Relaxed surfaces of GeMnO4 (P4/m)

Miller indices refer to the conventional cell with roughly a = 13.8 Å, c = 2.9 Å. A slab's termination, or an adsorbate's site, needn't be the most stable one. Unless it was free, the lattice is the bulk crystal's, which may come from another functional.

A (100) slab (8 Ge, 8 Mn and 32 O atoms), relaxed in r2SCAN:
48
Lattice="2.8551 0 0 0 13.7647 0 0 0 27.3455" pbc="T T F"
O 0 2.677 7.078
O 1.428 9.527 7.063
Ge 1.428 3.198 8.048
Ge 0 10.051 8.03
O 0 4.318 8.779
O 1.428 11.173 8.77
O 1.428 6.537 9.291
O 0 13.418 9.28
O 1.428 2.009 9.444
O 0 8.862 9.422
Mn 0 5.607 10.12
Ge 1.428 12.47 10.087
Ge 0 1.208 10.419
Mn 1.428 8.081 10.393
O 1.428 4.8 11.041
O 0 11.689 11.045
O 1.428 0.31 11.24
O 0 7.189 11.239
O 0 2.586 11.67
O 1.428 9.467 11.651
Mn 1.428 3.554 12.436
Mn 0 10.41 12.43
O 0 4.418 13.327
O 1.428 11.273 13.326
O 1.428 2.492 14.019
O 0 9.347 14.019
Mn 0 3.355 14.916
Mn 1.428 10.211 14.909
O 1.428 4.298 15.694
O 0 11.179 15.675
O 0 6.576 16.106
O 1.428 13.454 16.106
O 0 2.076 16.301
O 1.428 8.965 16.304
Ge 0 12.556 16.927
Mn 1.428 5.684 16.953
Mn 0 8.158 17.226
Ge 1.428 1.294 17.259
O 0 4.903 17.924
O 1.428 11.756 17.901
O 0 0.347 18.065
O 1.428 7.227 18.055
O 1.428 2.592 18.575
O 0 9.447 18.566
Ge 0 3.714 19.315
Ge 1.428 10.567 19.297
O 1.428 4.238 20.283
O 0 11.088 20.268
